Relaxed structures: Cs2CdTe2

In Cs2CdTe2, a fraction x of the Cd atoms was replaced by Hg. Every composition used one cell of 10 atoms with 2 of these sites, and the atoms and the lattice relaxed.

Cs4CdHgTe4 (I222), relaxed in PBEsol (GPAW):
{"group": "I222", "cell": {"a": 7.429, "b": 7.833, "c": 15.245}, "sites": [["Cd", "2a", 0, 0, 0], ["Cs", "8k", 0.2471, 0.1831, 0.3581], ["Hg", "2b", 0, 0.5, 0.5], ["Te", "8k", 0.2473, 0.1904, 0.1041]]}

Cs4CdHgTe4 (I222), relaxed in r2SCAN (VASP):
{"group": "I222", "cell": {"a": 7.543, "b": 7.98, "c": 15.52}, "sites": [["Cd", "2a", 0, 0, 0], ["Cs", "8k", 0.2461, 0.182, 0.3577], ["Hg", "2b", 0, 0.5, 0.5], ["Te", "8k", 0.2476, 0.1891, 0.1035]]}

Cs2HgTe2 (Ibam), relaxed in PBEsol (GPAW):
{"group": "Ibam", "cell": {"a": 7.808, "b": 15.244, "c": 7.501}, "sites": [["Cs", "8j", 0.1859, 0.3589, 0.5], ["Hg", "4a", 0, 0, 0.25], ["Te", "8j", 0.1906, 0.1044, 0.5]]}

Cs2HgTe2 (Ibam), relaxed in r2SCAN (VASP):
{"group": "Ibam", "cell": {"a": 7.951, "b": 15.52, "c": 7.611}, "sites": [["Cs", "8j", 0.1855, 0.3587, 0.5], ["Hg", "4a", 0, 0, 0.25], ["Te", "8j", 0.1891, 0.1038, 0.5]]}
